Relaxed structures from a DFT study of an adatom of S on the S face on free-standing monolayer MoSSe (Janus 2H)

They can include metastable forms and reference structures, such as a clean host or a free molecule. Learned potentials proposed many of the starting structures, and made any amorphous part.

A slab (Mo36S37Se36, charge +2), relaxed in r2SCAN+rVV10:
109
Lattice="19.4219 0 0 -9.7109 16.8198 0 0 0 19" pbc="T T F"
Se 0.007 1.881 6.941
Se -8.078 15.885 6.942
Se 3.236 1.868 6.962
Se 6.475 1.871 6.965
Se 9.712 1.867 6.97
Se 12.942 1.866 6.967
Se 16.18 1.885 6.953
Se -1.62 4.672 6.97
Se 1.621 4.679 6.964
Se 4.858 4.671 6.965
Se 8.089 4.67 6.968
Se 11.328 4.675 6.971
Se 14.567 4.673 6.972
Se -3.237 7.479 6.975
Se 0.002 7.475 6.972
Se 3.233 7.474 6.969
Se 6.473 7.477 6.969
Se 9.713 7.472 6.971
Se 12.945 7.473 6.974
Se -4.852 10.276 6.975
Se -1.621 10.277 6.975
Se 1.618 10.281 6.973
Se 4.854 10.273 6.968
Se 8.088 10.274 6.966
Se 11.331 10.278 6.972
Se -6.474 13.08 6.97
Se -3.236 13.084 6.972
Se 0.002 13.08 6.974
Se 3.231 13.078 6.972
Se 6.462 13.076 6.958
Se 9.723 13.069 6.952
Se -4.848 15.883 6.964
Se -1.621 15.882 6.97
Se 1.613 15.887 6.969
Se 4.845 15.878 6.96
Se 8.087 15.882 6.987
Mo 0.029 0.017 8.63
Mo 16.156 0.032 8.647
Mo 8.106 13.975 8.645
Mo 6.473 0.007 8.66
Mo -1.606 2.787 8.652
Mo 1.614 2.81 8.65
Mo 4.851 2.8 8.656
Mo 8.097 2.8 8.66
Mo 11.329 2.81 8.662
Mo 14.558 2.796 8.66
Mo -3.236 5.613 8.665
Mo -0.004 5.601 8.661
Mo 3.243 5.602 8.659
Mo 6.473 5.612 8.66
Mo 9.701 5.6 8.663
Mo 12.953 5.602 8.666
Mo -1.61 8.405 8.667
Mo 1.619 8.417 8.664
Mo 4.848 8.404 8.662
Mo 8.099 8.406 8.661
Mo 11.328 8.416 8.665
Mo 14.557 8.404 8.668
Mo -6.468 11.21 8.665
Mo -3.237 11.223 8.667
Mo -0.007 11.209 8.667
Mo 3.246 11.207 8.664
Mo 6.47 11.219 8.657
Mo 9.701 11.208 8.659
Mo -8.1 14.034 8.652
Mo -4.862 14.015 8.661
Mo -1.612 14.013 8.665
Mo 1.618 14.026 8.664
Mo 4.849 14.012 8.661
Mo -6.47 16.812 8.651
Mo -0.009 16.816 8.663
Mo 3.24 16.813 8.658
S 8.092 15.881 10.134
S 0.009 1.859 10.176
S 3.232 1.866 10.169
S 6.471 1.871 10.178
S 9.711 1.867 10.18
S 12.943 1.864 10.181
S 16.187 1.872 10.176
S -1.615 4.657 10.177
S 1.62 4.67 10.178
S 4.857 4.668 10.178
S 8.087 4.669 10.181
S 11.326 4.673 10.182
S 14.569 4.667 10.18
S -3.235 7.475 10.183
S 0.005 7.47 10.184
S 3.235 7.471 10.181
S 6.473 7.476 10.179
S 9.71 7.472 10.182
S 12.943 7.472 10.185
S -4.855 10.28 10.183
S -1.62 10.277 10.186
S 1.621 10.281 10.185
S 4.86 10.275 10.183
S 8.086 10.276 10.18
S 11.325 10.283 10.179
S -6.485 13.091 10.177
S -3.24 13.088 10.184
S 0.003 13.082 10.185
S 3.236 13.081 10.182
S 6.477 13.08 10.18
S 9.714 13.082 10.176
S -8.096 15.897 10.176
S -4.856 15.887 10.178
S -1.623 15.885 10.181
S 1.617 15.89 10.184
S 4.856 15.888 10.18
S 8.11 15.889 12.059

A slab (Mo36S37Se36, charge +2, net moment 2 μB), relaxed in r2SCAN+rVV10:
109
Lattice="19.4219 0 0 -9.7109 16.8198 0 0 0 19" pbc="T T F"
Se 0.007 1.876 6.945
Se 16.178 1.881 6.941
Se 9.723 13.071 6.944
Se 3.239 1.868 6.959
Se 6.474 1.869 6.959
Se 9.71 1.868 6.958
Se 12.944 1.868 6.956
Se -1.618 4.67 6.96
Se 1.621 4.675 6.957
Se 4.857 4.671 6.957
Se 8.091 4.67 6.956
Se 11.327 4.672 6.956
Se 14.564 4.675 6.956
Se -3.237 7.476 6.958
Se 0.002 7.476 6.96
Se 3.237 7.475 6.959
Se 6.473 7.473 6.956
Se 9.711 7.472 6.955
Se 12.947 7.474 6.956
Se -4.854 10.279 6.96
Se -1.618 10.279 6.963
Se 1.619 10.28 6.963
Se 4.855 10.275 6.959
Se 8.091 10.274 6.952
Se 11.33 10.275 6.957
Se -6.473 13.084 6.961
Se -3.237 13.084 6.963
Se 0.002 13.083 6.964
Se 3.236 13.083 6.962
Se 6.463 13.074 6.95
Se -8.085 15.888 6.953
Se -4.852 15.886 6.959
Se -1.619 15.884 6.961
Se 1.616 15.886 6.96
Se 4.848 15.884 6.955
Se 8.093 15.886 6.997
Mo 0.032 0.03 8.649
Mo 16.155 0.038 8.646
Mo 1.617 2.806 8.649
Mo 11.329 2.805 8.649
Mo 14.565 2.802 8.647
Mo 17.802 2.787 8.644
Mo -3.239 5.607 8.65
Mo 6.476 5.606 8.65
Mo 9.707 5.605 8.649
Mo 12.946 5.605 8.649
Mo 8.093 8.407 8.647
Mo 11.328 8.409 8.649
Mo 6.477 11.209 8.648
Mo 9.706 11.21 8.646
Mo 8.1 13.967 8.642
Mo 11.322 14.018 8.649
Mo 6.476 0.002 8.653
Mo 9.709 0.001 8.653
Mo 12.945 0 8.651
Mo 4.856 2.804 8.651
Mo 8.093 2.803 8.651
Mo 0.002 5.605 8.651
Mo 3.239 5.605 8.651
Mo -1.618 8.407 8.653
Mo 1.622 8.41 8.653
Mo 4.855 8.408 8.651
Mo 14.563 8.408 8.651
Mo -6.474 11.212 8.651
Mo -3.237 11.215 8.654
Mo 0 11.214 8.656
Mo 3.24 11.213 8.654
Mo -4.858 14.021 8.654
Mo -1.618 14.018 8.656
Mo 1.623 14.021 8.655
Mo 4.858 14.017 8.654
Mo -6.471 16.815 8.651
S 8.071 15.848 10.127
S 0.005 1.875 10.176
S 3.238 1.869 10.169
S 6.474 1.871 10.17
S 9.711 1.871 10.17
S 12.945 1.871 10.17
S 16.178 1.877 10.177
S -1.62 4.66 10.165
S 1.62 4.674 10.17
S 4.858 4.672 10.169
S 8.092 4.671 10.169
S 11.327 4.673 10.168
S 14.565 4.672 10.167
S -3.239 7.473 10.169
S 0.001 7.472 10.17
S 3.239 7.473 10.171
S 6.475 7.474 10.168
S 9.711 7.473 10.167
S 12.945 7.473 10.168
S -4.858 10.278 10.17
S -1.62 10.276 10.172
S 1.621 10.279 10.172
S 4.861 10.276 10.171
S 8.093 10.272 10.171
S 11.326 10.277 10.167
S -6.481 13.083 10.171
S -3.24 13.084 10.172
S 0.003 13.084 10.173
S 3.241 13.083 10.176
S 6.473 13.072 10.176
S 9.714 13.071 10.177
S -8.088 15.889 10.174
S -4.853 15.888 10.174
S -1.619 15.887 10.173
S 1.617 15.89 10.174
S 4.85 15.89 10.175
S 8.066 15.841 12.059

A slab (Mo36S37Se36, charge +1, net moment 1 μB), relaxed in r2SCAN+rVV10:
109
Lattice="19.4219 0 0 -9.7109 16.8198 0 0 0 19" pbc="T T F"
Se 3.25 1.869 6.945
Se -1.622 4.688 6.945
Se 1.625 4.68 6.948
Se -8.081 15.872 6.944
Se 0.001 1.868 6.991
Se 6.48 1.868 6.958
Se 9.711 1.867 6.959
Se 12.944 1.868 6.961
Se 16.173 1.862 6.953
Se 4.857 4.673 6.959
Se 8.094 4.673 6.957
Se 11.328 4.671 6.958
Se 14.562 4.672 6.955
Se -3.239 7.479 6.96
Se 0.002 7.477 6.962
Se 3.24 7.48 6.959
Se 6.475 7.475 6.958
Se 9.709 7.475 6.956
Se 12.946 7.477 6.957
Se -4.856 10.278 6.959
Se -1.617 10.28 6.961
Se 1.62 10.278 6.963
Se 4.854 10.279 6.961
Se 8.091 10.277 6.959
Se 11.329 10.276 6.958
Se -6.471 13.077 6.96
Se -3.234 13.08 6.96
Se 0.001 13.081 6.963
Se 3.238 13.082 6.965
Se 6.473 13.077 6.962
Se 9.709 13.077 6.958
Se -4.854 15.884 6.962
Se -1.616 15.885 6.961
Se 1.62 15.883 6.963
Se 4.854 15.883 6.964
Se 8.085 15.877 6.956
Mo 3.227 0.006 8.646
Mo 1.657 2.819 8.642
Mo 4.859 2.798 8.648
Mo 14.565 2.805 8.649
Mo 17.769 2.834 8.641
Mo 0.001 5.597 8.648
Mo 3.235 5.611 8.649
Mo 6.475 5.606 8.649
Mo 9.711 5.607 8.649
Mo 12.947 5.608 8.648
Mo 16.181 5.604 8.647
Mo 8.093 8.409 8.65
Mo 11.326 8.407 8.649
Mo 11.328 14.014 8.649
Mo 9.726 16.775 8.643
Mo 6.475 0.001 8.651
Mo 9.713 0 8.653
Mo 12.949 0.002 8.655
Mo 16.185 -0.001 8.655
Mo 8.094 2.804 8.65
Mo 11.327 2.803 8.651
Mo -4.856 8.409 8.65
Mo -1.619 8.412 8.652
Mo 1.621 8.407 8.653
Mo 4.858 8.41 8.652
Mo -6.475 11.212 8.651
Mo -3.239 11.211 8.652
Mo 0.002 11.212 8.654
Mo 3.238 11.213 8.655
Mo 6.473 11.209 8.653
Mo 9.713 11.21 8.65
Mo -4.853 14.013 8.652
Mo -1.619 14.018 8.653
Mo 1.618 14.015 8.656
Mo 4.86 14.015 8.656
Mo 8.091 14.013 8.652
S -0.028 1.862 10.125
S 3.243 1.873 10.175
S 6.478 1.869 10.174
S 9.71 1.87 10.177
S 12.947 1.874 10.176
S 16.179 1.872 10.177
S -1.623 4.68 10.177
S 1.625 4.671 10.174
S 4.857 4.672 10.17
S 8.094 4.674 10.174
S 11.329 4.672 10.173
S 14.561 4.674 10.174
S -3.239 7.474 10.172
S -0.001 7.469 10.174
S 3.241 7.477 10.176
S 6.476 7.473 10.175
S 9.709 7.474 10.175
S 12.946 7.476 10.173
S -4.858 10.277 10.176
S -1.618 10.279 10.177
S 1.62 10.276 10.178
S 4.856 10.276 10.179
S 8.094 10.277 10.175
S 11.33 10.275 10.174
S -6.474 13.08 10.173
S -3.236 13.081 10.177
S -0.002 13.081 10.179
S 3.239 13.082 10.179
S 6.477 13.076 10.179
S 9.711 13.076 10.175
S -8.088 15.876 10.178
S -4.863 15.888 10.171
S -1.618 15.887 10.177
S 1.62 15.885 10.179
S 4.855 15.885 10.181
S 8.095 15.879 10.178
S -0.032 1.862 12.056

A slab (Mo36S37Se36), relaxed in r2SCAN+rVV10:
109
Lattice="19.4219 0 0 -9.7109 16.8198 0 0 0 19" pbc="T T F"
Se 0.003 1.884 6.946
Se 16.183 1.884 6.946
Se 6.462 13.072 6.946
Se 9.724 13.072 6.946
Se -8.077 15.88 6.946
Se 4.841 15.88 6.946
Se 3.238 1.869 6.963
Se 6.475 1.868 6.965
Se 9.711 1.868 6.965
Se 12.948 1.869 6.962
Se -1.618 4.676 6.965
Se 1.62 4.677 6.964
Se 4.856 4.672 6.965
Se 8.093 4.672 6.965
Se 11.33 4.672 6.964
Se 14.566 4.677 6.963
Se -3.236 7.477 6.968
Se 0 7.477 6.968
Se 3.236 7.476 6.967
Se 6.474 7.475 6.965
Se 9.712 7.475 6.964
Se 12.95 7.476 6.966
Se -4.853 10.278 6.968
Se -1.618 10.279 6.97
Se 1.617 10.278 6.968
Se 4.852 10.275 6.964
Se 8.093 10.278 6.962
Se 11.334 10.275 6.963
Se -6.47 13.08 6.965
Se -3.235 13.081 6.968
Se -0.001 13.081 6.968
Se 3.234 13.08 6.965
Se -4.85 15.884 6.964
Se -1.618 15.884 6.967
Se 1.614 15.884 6.964
Se 8.093 15.885 6.973
Mo 0.029 0.016 8.632
Mo 16.157 0.016 8.632
Mo 14.57 2.806 8.65
Mo 17.804 2.799 8.648
Mo 6.47 11.215 8.65
Mo 9.716 11.214 8.65
Mo 4.86 14.019 8.648
Mo 8.093 13.983 8.632
Mo 11.326 14.018 8.648
Mo 3.237 16.815 8.65
Mo 6.475 0 8.656
Mo 9.711 0 8.656
Mo 1.616 2.806 8.65
Mo 4.856 2.803 8.654
Mo 8.093 2.803 8.656
Mo 11.33 2.803 8.654
Mo -3.238 5.607 8.656
Mo 0.001 5.607 8.656
Mo 3.238 5.607 8.656
Mo 6.474 5.606 8.655
Mo 9.711 5.606 8.655
Mo 12.948 5.607 8.656
Mo -4.855 8.41 8.658
Mo -1.618 8.409 8.66
Mo 1.619 8.41 8.659
Mo 4.856 8.409 8.656
Mo 8.093 8.41 8.654
Mo 11.33 8.409 8.656
Mo -6.473 11.212 8.656
Mo -3.237 11.213 8.66
Mo 0.001 11.213 8.66
Mo 3.237 11.212 8.656
Mo -4.854 14.017 8.656
Mo -1.618 14.016 8.659
Mo 1.618 14.017 8.656
Mo -6.473 16.815 8.65
S 8.093 15.886 10.126
S 0.002 1.864 10.17
S 3.235 1.867 10.173
S 6.474 1.869 10.179
S 9.712 1.869 10.178
S 12.951 1.867 10.173
S 16.183 1.864 10.17
S -1.618 4.666 10.175
S 1.619 4.671 10.178
S 4.856 4.671 10.179
S 8.093 4.672 10.178
S 11.33 4.671 10.178
S 14.566 4.671 10.177
S -3.237 7.474 10.182
S 0.001 7.474 10.182
S 3.238 7.475 10.18
S 6.475 7.476 10.178
S 9.71 7.475 10.178
S 12.947 7.475 10.18
S -4.856 10.279 10.182
S -1.618 10.279 10.183
S 1.62 10.279 10.182
S 4.857 10.279 10.178
S 8.093 10.281 10.173
S 11.329 10.278 10.178
S -6.479 13.085 10.175
S -3.238 13.083 10.182
S 0.002 13.083 10.182
S 3.243 13.085 10.175
S 6.48 13.082 10.17
S 9.707 13.082 10.17
S -8.095 15.889 10.171
S -4.856 15.886 10.178
S -1.618 15.886 10.18
S 1.62 15.886 10.178
S 4.859 15.889 10.17
S 8.094 15.886 12.054

A slab (Mo36S37Se36, charge +1, net moment 1 μB), relaxed in HSE06:
109
Lattice="19.289 0 0 -9.6445 16.7047 0 0 0 19" pbc="T T F"
Se 11.249 4.641 6.95
Se -1.611 4.654 6.949
Se 9.643 7.424 6.948
Se 12.857 7.425 6.948
Se -4.822 10.208 6.947
Se 11.25 10.206 6.948
Se -3.213 12.992 6.948
Se -8.031 15.766 6.944
Se 0.004 1.857 7.01
Se 3.223 1.862 6.95
Se 6.434 1.858 6.952
Se 9.645 1.856 6.951
Se 12.857 1.857 6.956
Se 16.064 1.853 6.959
Se 1.615 4.641 6.96
Se 4.823 4.642 6.957
Se 8.037 4.642 6.95
Se 14.463 4.641 6.95
Se -3.217 7.427 6.952
Se 0.003 7.423 6.958
Se 3.218 7.427 6.954
Se 6.43 7.424 6.952
Se -1.606 10.208 6.95
Se 1.61 10.207 6.955
Se 4.822 10.208 6.953
Se 8.036 10.207 6.951
Se -6.429 12.988 6.951
Se 0.002 12.993 6.952
Se 3.218 12.994 6.956
Se 6.43 12.989 6.957
Se 9.643 12.989 6.953
Se -4.823 15.779 6.956
Se -1.606 15.778 6.951
Se 1.611 15.777 6.954
Se 4.826 15.777 6.961
Se 8.036 15.771 6.964
Mo 3.203 0.003 8.637
Mo 6.432 0.003 8.635
Mo 9.646 0.001 8.635
Mo 12.861 0.001 8.64
Mo 4.828 2.78 8.64
Mo 8.039 2.786 8.635
Mo 11.249 2.786 8.635
Mo 14.461 2.79 8.64
Mo 17.644 2.818 8.648
Mo -0.004 5.563 8.643
Mo 3.216 5.576 8.642
Mo 6.433 5.569 8.636
Mo 9.644 5.57 8.633
Mo 12.857 5.57 8.633
Mo 16.069 5.568 8.637
Mo -1.608 8.354 8.635
Mo 1.611 8.35 8.639
Mo 4.825 8.353 8.637
Mo 8.038 8.351 8.634
Mo 11.25 8.351 8.631
Mo 14.464 8.354 8.632
Mo -3.215 11.136 8.632
Mo 0.001 11.136 8.635
Mo 3.217 11.136 8.638
Mo 6.43 11.133 8.637
Mo 9.646 11.133 8.634
Mo 12.859 11.133 8.631
Mo -8.036 13.918 8.637
Mo -4.821 13.918 8.633
Mo -1.607 13.921 8.633
Mo 1.608 13.921 8.637
Mo 4.826 13.921 8.642
Mo 8.036 13.912 8.643
Mo 16.073 0.001 8.651
Mo 1.653 2.797 8.653
Mo 9.667 16.658 8.65
S -0.052 1.849 10.118
S -3.22 7.429 10.149
S 12.856 7.427 10.149
S -4.823 10.208 10.149
S 11.253 10.205 10.15
S -6.426 12.986 10.149
S -3.214 12.991 10.149
S -4.825 15.777 10.148
S 3.235 1.854 10.163
S 6.439 1.856 10.154
S 9.644 1.857 10.152
S 12.853 1.861 10.155
S 16.055 1.861 10.166
S 4.829 4.643 10.154
S 8.04 4.642 10.152
S 11.249 4.643 10.15
S 14.457 4.647 10.156
S -1.619 4.659 10.168
S 1.617 4.653 10.162
S -0.002 7.425 10.155
S 3.221 7.431 10.158
S 6.433 7.425 10.152
S 9.645 7.424 10.15
S -1.608 10.21 10.151
S 1.608 10.209 10.153
S 4.823 10.208 10.155
S 8.039 10.205 10.152
S -0.002 12.993 10.152
S 3.215 12.992 10.155
S 6.43 12.984 10.158
S 9.647 12.982 10.156
S -8.024 15.758 10.167
S -1.606 15.777 10.151
S 1.607 15.777 10.154
S 4.819 15.776 10.162
S 8.035 15.76 10.165
S -0.049 1.848 12.056

A slab (Mo36S37Se36), relaxed in HSE06:
109
Lattice="19.289 0 0 -9.6445 16.7047 0 0 0 19" pbc="T T F"
Se 0.003 1.869 6.952
Se 3.215 1.856 6.965
Se 6.43 1.856 6.965
Se 9.644 1.856 6.965
Se 12.859 1.856 6.965
Se 16.072 1.869 6.952
Se -1.607 4.643 6.967
Se 1.609 4.645 6.965
Se 4.823 4.641 6.965
Se 8.037 4.64 6.965
Se 11.252 4.641 6.966
Se 14.466 4.645 6.965
Se -3.214 7.426 6.968
Se 0 7.426 6.968
Se 3.214 7.425 6.967
Se 6.43 7.424 6.966
Se 9.645 7.424 6.966
Se 12.86 7.425 6.968
Se -4.821 10.208 6.969
Se -1.607 10.208 6.97
Se 1.606 10.208 6.968
Se 4.819 10.205 6.965
Se 8.038 10.209 6.965
Se 11.256 10.205 6.966
Se -6.427 12.991 6.968
Se -3.214 12.991 6.968
Se -0.001 12.991 6.968
Se 3.213 12.991 6.967
Se 6.419 12.984 6.952
Se 9.655 12.984 6.952
Se -8.024 15.772 6.952
Se -4.818 15.775 6.965
Se -1.607 15.775 6.967
Se 1.603 15.775 6.965
Se 4.809 15.772 6.953
Se 8.037 15.777 6.98
Mo 0.027 0.015 8.632
Mo 6.43 0 8.649
Mo 9.644 0 8.649
Mo 16.048 0.015 8.632
Mo 1.605 2.787 8.645
Mo 4.823 2.784 8.647
Mo 8.037 2.784 8.648
Mo 11.252 2.784 8.647
Mo 14.47 2.787 8.645
Mo 17.682 2.78 8.644
Mo -3.216 5.569 8.65
Mo 0.002 5.569 8.65
Mo 3.216 5.568 8.649
Mo 6.43 5.568 8.648
Mo 9.645 5.568 8.648
Mo 12.859 5.568 8.649
Mo 4.823 8.352 8.649
Mo 8.037 8.352 8.648
Mo 11.252 8.352 8.649
Mo -6.429 11.135 8.65
Mo 3.215 11.135 8.65
Mo 6.426 11.138 8.645
Mo 9.649 11.138 8.645
Mo -4.821 13.921 8.649
Mo 1.606 13.921 8.649
Mo 4.826 13.922 8.644
Mo 8.037 13.89 8.632
Mo 11.249 13.923 8.644
Mo -6.428 16.7 8.645
Mo 3.213 16.7 8.645
Mo -4.822 8.352 8.651
Mo -1.607 8.352 8.652
Mo 1.607 8.352 8.651
Mo -3.215 11.136 8.652
Mo 0 11.136 8.652
Mo -1.607 13.92 8.651
S 8.037 15.776 10.12
S 0.003 1.854 10.16
S 3.214 1.855 10.16
S 6.429 1.857 10.164
S 9.645 1.857 10.164
S 12.861 1.855 10.16
S 16.071 1.854 10.16
S -1.607 4.636 10.162
S 1.609 4.64 10.164
S 4.823 4.639 10.164
S 8.037 4.64 10.164
S 11.252 4.639 10.164
S 14.466 4.64 10.164
S -3.215 7.423 10.167
S 0.001 7.423 10.167
S 3.216 7.424 10.165
S 6.431 7.424 10.164
S 9.644 7.424 10.164
S 12.859 7.424 10.166
S -4.823 10.209 10.167
S -1.607 10.208 10.168
S 1.608 10.209 10.167
S 4.823 10.208 10.165
S 8.037 10.21 10.161
S 11.252 10.208 10.165
S -6.433 12.995 10.162
S -3.215 12.993 10.167
S 0.001 12.993 10.167
S 3.219 12.995 10.162
S 6.432 12.991 10.16
S 9.642 12.991 10.16
S -8.037 15.78 10.16
S -4.821 15.777 10.164
S -1.607 15.777 10.165
S 1.607 15.777 10.164
S 4.822 15.78 10.16
S 8.037 15.776 12.048

A slab (Mo36S37Se36, charge +2), relaxed in HSE06:
109
Lattice="19.289 0 0 -9.6445 16.7047 0 0 0 19" pbc="T T F"
Se 3.229 1.859 6.946
Se -8.028 15.762 6.948
Se 16.064 1.847 6.962
Se -0.001 1.855 7.004
Se 6.437 1.856 6.959
Se 9.644 1.855 6.959
Se 12.858 1.858 6.964
Se 1.615 4.643 6.958
Se 4.824 4.643 6.963
Se 8.04 4.643 6.958
Se 11.25 4.639 6.959
Se 14.46 4.641 6.955
Se -1.608 4.657 6.954
Se -3.215 7.425 6.964
Se 0.002 7.424 6.967
Se 3.22 7.428 6.962
Se 6.432 7.424 6.96
Se 9.641 7.424 6.956
Se 12.857 7.428 6.959
Se -4.824 10.207 6.959
Se -1.604 10.211 6.961
Se 1.611 10.205 6.965
Se 4.82 10.208 6.962
Se 8.037 10.208 6.962
Se 11.252 10.203 6.959
Se -6.427 12.989 6.962
Se -3.211 12.989 6.959
Se 0.001 12.992 6.962
Se 3.219 12.994 6.967
Se 6.431 12.987 6.965
Se 9.641 12.987 6.962
Se -4.823 15.777 6.967
Se -1.603 15.778 6.96
Se 1.611 15.774 6.964
Se 4.821 15.774 6.968
Se 8.035 15.772 6.968
Mo 3.198 0.014 8.642
Mo 6.433 0 8.645
Mo 9.649 0.001 8.645
Mo 12.86 0.003 8.65
Mo 1.65 2.79 8.643
Mo 4.826 2.779 8.643
Mo 8.039 2.788 8.644
Mo 11.248 2.781 8.645
Mo 14.469 2.79 8.646
Mo 17.643 2.819 8.648
Mo 0.004 5.56 8.649
Mo 3.212 5.576 8.647
Mo 6.432 5.566 8.644
Mo 9.647 5.571 8.643
Mo 12.858 5.572 8.642
Mo 16.065 5.559 8.645
Mo 1.609 8.346 8.649
Mo 11.246 8.347 8.644
Mo -4.821 8.352 8.645
Mo -1.607 8.358 8.648
Mo 4.827 8.354 8.647
Mo 8.038 8.353 8.645
Mo -6.431 11.136 8.645
Mo -3.218 11.132 8.645
Mo 0.005 11.135 8.648
Mo 3.217 11.138 8.649
Mo 6.426 11.13 8.649
Mo 9.65 11.133 8.645
Mo -4.815 13.915 8.645
Mo -1.608 13.924 8.645
Mo 1.605 13.917 8.649
Mo 11.247 13.918 8.645
Mo -9.617 16.66 8.65
Mo 4.831 13.92 8.652
Mo 8.035 13.919 8.65
Mo 6.425 16.701 8.657
S -0.044 1.864 10.133
S 3.228 1.862 10.172
S 6.437 1.854 10.162
S 9.641 1.857 10.165
S 12.859 1.864 10.165
S 16.064 1.856 10.175
S 1.618 4.636 10.168
S 4.824 4.641 10.16
S 8.041 4.644 10.163
S 11.251 4.639 10.161
S 14.455 4.644 10.168
S -1.612 4.656 10.175
S -3.217 7.42 10.161
S -0.003 7.421 10.167
S 3.222 7.429 10.168
S 6.434 7.421 10.164
S 9.641 7.423 10.165
S 12.858 7.428 10.162
S -4.826 10.207 10.164
S -1.605 10.212 10.166
S 1.61 10.204 10.166
S 4.82 10.207 10.169
S 8.04 10.207 10.164
S 11.254 10.201 10.164
S -6.426 12.991 10.161
S -3.211 12.989 10.164
S -0.005 12.993 10.166
S 3.218 12.995 10.168
S 6.434 12.983 10.17
S 9.643 12.984 10.166
S -8.026 15.762 10.175
S -4.832 15.782 10.157
S -1.604 15.78 10.164
S 1.609 15.774 10.167
S 4.816 15.775 10.174
S 8.042 15.771 10.172
S -0.078 1.867 12.054

A slab (Mo36S37Se36, charge -1, net moment 1 μB), relaxed in r2SCAN+rVV10:
109
Lattice="19.4219 0 0 -9.7109 16.8198 0 0 0 19" pbc="T T F"
Se 0.003 1.883 6.945
Se 16.184 1.883 6.946
Se 6.464 13.073 6.945
Se 9.723 13.073 6.945
Se -8.078 15.88 6.945
Se 4.843 15.88 6.945
Se 3.238 1.868 6.959
Se 6.475 1.869 6.96
Se 9.712 1.869 6.96
Se 12.949 1.869 6.959
Se -1.617 4.675 6.961
Se 1.621 4.677 6.96
Se 4.857 4.673 6.96
Se 8.094 4.672 6.96
Se 11.33 4.673 6.96
Se 14.567 4.676 6.96
Se -3.236 7.477 6.963
Se 0.001 7.477 6.963
Se 3.237 7.476 6.962
Se 6.475 7.475 6.96
Se 9.712 7.475 6.96
Se 12.95 7.476 6.962
Se -4.853 10.278 6.962
Se -1.617 10.279 6.964
Se 1.618 10.278 6.962
Se 4.853 10.276 6.959
Se 8.094 10.279 6.959
Se 11.334 10.276 6.96
Se -6.47 13.081 6.961
Se -3.235 13.081 6.962
Se 0 13.081 6.962
Se 3.236 13.081 6.961
Se -4.85 15.884 6.959
Se -1.617 15.884 6.961
Se 1.615 15.884 6.959
Se 8.093 15.885 6.978
Mo 0.032 0.017 8.632
Mo 6.476 0 8.649
Mo 9.711 0 8.65
Mo 16.155 0.017 8.633
Mo -1.617 2.8 8.643
Mo 1.617 2.806 8.645
Mo 4.857 2.803 8.648
Mo 8.094 2.803 8.647
Mo 11.33 2.803 8.648
Mo 14.57 2.806 8.646
Mo 3.239 5.607 8.648
Mo 6.475 5.607 8.649
Mo 9.712 5.607 8.649
Mo 12.948 5.607 8.648
Mo 8.094 8.41 8.647
Mo 11.33 8.409 8.65
Mo -6.472 11.212 8.649
Mo 3.237 11.212 8.649
Mo 6.471 11.214 8.645
Mo 9.716 11.214 8.646
Mo -8.095 14.019 8.644
Mo -1.617 14.016 8.65
Mo 4.86 14.019 8.645
Mo 8.094 13.98 8.631
Mo -6.472 16.815 8.644
Mo 3.237 16.815 8.644
Mo -3.236 5.608 8.65
Mo 0.001 5.607 8.651
Mo -4.854 8.411 8.652
Mo -1.617 8.41 8.651
Mo 1.619 8.411 8.652
Mo 4.857 8.409 8.65
Mo -3.236 11.213 8.652
Mo 0.001 11.213 8.653
Mo -4.853 14.017 8.651
Mo 1.618 14.017 8.65
S 8.094 15.884 10.119
S 0.003 1.868 10.164
S 3.237 1.866 10.165
S 6.476 1.87 10.169
S 9.711 1.87 10.169
S 12.95 1.866 10.165
S 16.185 1.868 10.165
S -1.617 4.666 10.167
S 1.622 4.673 10.168
S 4.856 4.672 10.169
S 8.093 4.671 10.169
S 11.331 4.672 10.169
S 14.566 4.673 10.169
S -3.235 7.475 10.172
S 0 7.476 10.172
S 3.238 7.474 10.17
S 6.477 7.476 10.169
S 9.71 7.476 10.169
S 12.948 7.474 10.17
S -4.856 10.28 10.172
S -1.618 10.278 10.172
S 1.621 10.28 10.172
S 4.856 10.279 10.169
S 8.093 10.279 10.165
S 11.332 10.278 10.169
S -6.477 13.083 10.167
S -3.235 13.083 10.172
S 0 13.083 10.172
S 3.242 13.083 10.167
S 6.479 13.081 10.165
S 9.708 13.081 10.165
S -8.09 15.889 10.165
S -4.854 15.887 10.169
S -1.618 15.884 10.17
S 1.62 15.886 10.169
S 4.855 15.889 10.165
S 8.095 15.883 12.055
